Relaxed point defects in ZrSnO3 (R-3)

Each is one defect in a periodic cell, named by the atoms that it adds and removes. Nearby atoms may have rearranged, and its site needn't be the most stable one. Unless it was free, the lattice is the bulk crystal's, which may come from another functional.

La in place of one Sn atom (LaO36Sn11Zr12, charge +1), loosely relaxed in r2SCAN+rVV10:
60
Lattice="-2.7123 -7.8297 6.7608 -8.1369 1.5659 6.7608 -8.1369 -1.5659 -6.7608" pbc="T T T"
O -9.906 -1.523 -4.343
Zr -8.142 -1.559 -3.247
O -11.837 -1.557 -2.258
O -6.368 -1.46 -2.097
O -8.948 -3.116 -2.049
Sn -10.975 -3.185 -1.166
Sn -5.302 -3.13 -1.139
La -8.163 -1.555 0.913
Sn -10.902 -6.329 1.209
Sn -13.649 -1.589 1.228
Sn -2.611 -1.524 1.211
O -7.165 -3.272 2.066
O -10.128 -1.557 2.094
O -7.144 0.134 2.079
O -9.934 -4.668 2.215
O -4.455 -4.671 2.216
O -4.544 -1.545 2.198
O -7.309 -6.312 2.251
O -12.693 -3.201 2.313
O -12.714 0.008 2.337
O -9.974 -7.874 2.39
O -12.689 -6.278 2.405
O -15.349 -4.633 2.396
O -1.751 -3.109 2.385
O -15.435 -1.551 2.424
Zr -8.13 -4.702 3.307
Zr -10.857 -3.134 3.291
Zr -5.416 -3.137 3.251
Zr -10.859 0.011 3.328
Zr -5.422 0.01 3.306
Zr -8.155 -7.83 3.421
Zr -2.702 -4.696 3.371
Zr -13.568 -7.822 3.503
Zr -13.577 -4.706 3.482
Zr -16.272 -3.13 3.534
O -9.029 -3.111 4.32
O -6.336 -1.581 4.318
O -9.026 -0.005 4.32
O -6.328 -7.868 4.448
O -3.58 -6.293 4.41
O -6.345 -4.642 4.385
O -8.977 -6.207 4.481
O -11.729 -4.619 4.506
O -3.693 -3.176 4.452
O -11.658 -1.569 4.464
O -14.44 -6.268 4.59
O -17.235 -4.676 4.552
O -14.453 -3.153 4.584
O -11.8 -7.906 4.696
Sn -5.415 -6.23 5.532
Sn -8.126 -1.565 5.488
Sn -16.352 -6.34 5.627
Sn -10.793 -6.165 5.604
Sn -13.596 -4.696 7.888
Sn -8.066 -4.637 7.967
O -12.644 -6.333 8.934
O -9.959 -4.652 9.008
O -7.157 -6.263 9.077
Zr -10.848 -6.25 10.033
O -9.103 -6.334 11.183

La in place of one Sn atom (LaO36Sn11Zr12, charge +1), loosely relaxed in HSE06:
60
Lattice="-2.7123 -7.8297 6.7608 -8.1369 1.5659 6.7608 -8.1369 -1.5659 -6.7608" pbc="T T T"
O -9.902 -1.52 -4.337
Zr -8.141 -1.56 -3.247
O -11.84 -1.554 -2.263
O -8.939 -3.117 -2.055
O -6.37 -1.452 -2.103
Sn -10.972 -3.184 -1.187
Sn -5.303 -3.131 -1.167
La -8.168 -1.556 0.992
Sn -10.907 -6.327 1.236
Sn -2.612 -1.523 1.233
Sn -13.65 -1.589 1.251
O -7.165 -3.275 2.073
O -10.135 -1.558 2.104
O -7.144 0.134 2.088
O -9.931 -4.661 2.222
O -4.449 -4.664 2.223
O -4.554 -1.546 2.203
O -7.312 -6.311 2.257
O -12.688 -3.208 2.317
O -12.713 0.016 2.341
O -9.969 -7.879 2.397
O -12.697 -6.28 2.416
O -15.343 -4.627 2.406
O -1.746 -3.114 2.391
O -15.442 -1.551 2.431
Zr -5.414 -3.138 3.247
Zr -8.13 -4.706 3.303
Zr -10.861 -3.137 3.289
Zr -10.866 0.013 3.325
Zr -5.42 0.01 3.303
Zr -8.152 -7.828 3.421
Zr -2.7 -4.694 3.369
Zr -13.568 -7.827 3.505
Zr -13.573 -4.705 3.484
Zr -16.271 -3.127 3.534
O -9.033 -3.115 4.308
O -6.332 -1.582 4.304
O -9.032 0.001 4.307
O -6.33 -7.871 4.44
O -3.572 -6.289 4.401
O -6.351 -4.631 4.373
O -3.695 -3.176 4.442
O -8.973 -6.207 4.473
O -17.238 -4.665 4.544
O -11.729 -4.618 4.501
O -11.653 -1.571 4.453
O -14.43 -6.269 4.581
O -14.454 -3.159 4.576
O -11.806 -7.919 4.691
Sn -5.417 -6.225 5.506
Sn -8.126 -1.563 5.468
Sn -16.351 -6.338 5.595
Sn -10.795 -6.173 5.58
Sn -13.592 -4.691 7.905
Sn -8.063 -4.639 7.99
O -12.642 -6.338 8.942
O -9.963 -4.65 9.017
O -7.153 -6.271 9.085
Zr -10.848 -6.246 10.032
O -9.108 -6.342 11.172

La in place of one Sn atom (LaO36Sn11Zr12, atomic moments summing to 0.5 μB), loosely relaxed in HSE06:
60
Lattice="-2.7123 -7.8297 6.7608 -8.1369 1.5659 6.7608 -8.1369 -1.5659 -6.7608" pbc="T T T"
O -9.881 -1.502 -4.194
Zr -8.169 -1.631 -3.034
O -11.961 -1.661 -2.199
O -8.964 -3.291 -1.987
O -6.368 -1.448 -1.939
O -9.301 -0.596 -1.662
Sn -11.049 -3.319 -1.194
Sn -5.195 -3.177 -1.128
La -8.326 -1.244 0.674
Sn -13.705 -1.582 1.329
Sn -2.486 -1.436 1.257
Sn -11.012 -6.474 1.396
O -7.18 -3.226 1.847
O -10.216 -1.494 1.97
O -7.133 0.194 1.993
O -4.419 -4.683 2.065
O -4.485 -1.49 2.102
O -7.364 -6.388 2.18
O -10.012 -4.724 2.167
O -12.751 -3.26 2.336
O -1.683 -3.12 2.358
O -12.797 0.05 2.408
O -15.265 -4.68 2.508
O -15.45 -1.56 2.541
O -10.05 -7.885 2.64
O -12.635 -6.376 2.727
Zr -5.441 -3.115 3
Zr -8.119 -4.661 3.054
Zr -10.872 -3.104 3.159
Zr -5.427 0.009 3.225
Zr -2.711 -4.69 3.256
Zr -10.899 0.042 3.272
Zr -8.192 -7.779 3.563
Zr -16.249 -3.186 3.579
Zr -13.514 -4.745 3.661
Zr -13.558 -7.915 3.826
O -6.338 -4.593 4.15
O -9.014 -3.094 4.117
O -6.349 -1.621 4.151
O -9.04 -0.012 4.227
O -3.594 -6.275 4.311
O -3.743 -3.202 4.303
O -6.301 -7.829 4.43
O -11.609 -1.546 4.385
O -8.803 -6.049 4.483
O -17.291 -4.715 4.531
O -11.684 -4.415 4.562
O -14.465 -6.291 4.749
O -14.45 -3.181 4.666
Sn -8.117 -1.614 5.331
Sn -5.44 -6.093 5.396
Sn -16.477 -6.372 5.617
Sn -10.349 -5.495 5.9
Sn -13.628 -4.748 7.824
Sn -7.905 -4.658 8.041
O -12.633 -6.35 8.859
O -9.894 -4.666 9.014
O -7.064 -6.271 9.212
Zr -10.842 -6.249 9.99
O -9.145 -6.39 11.165
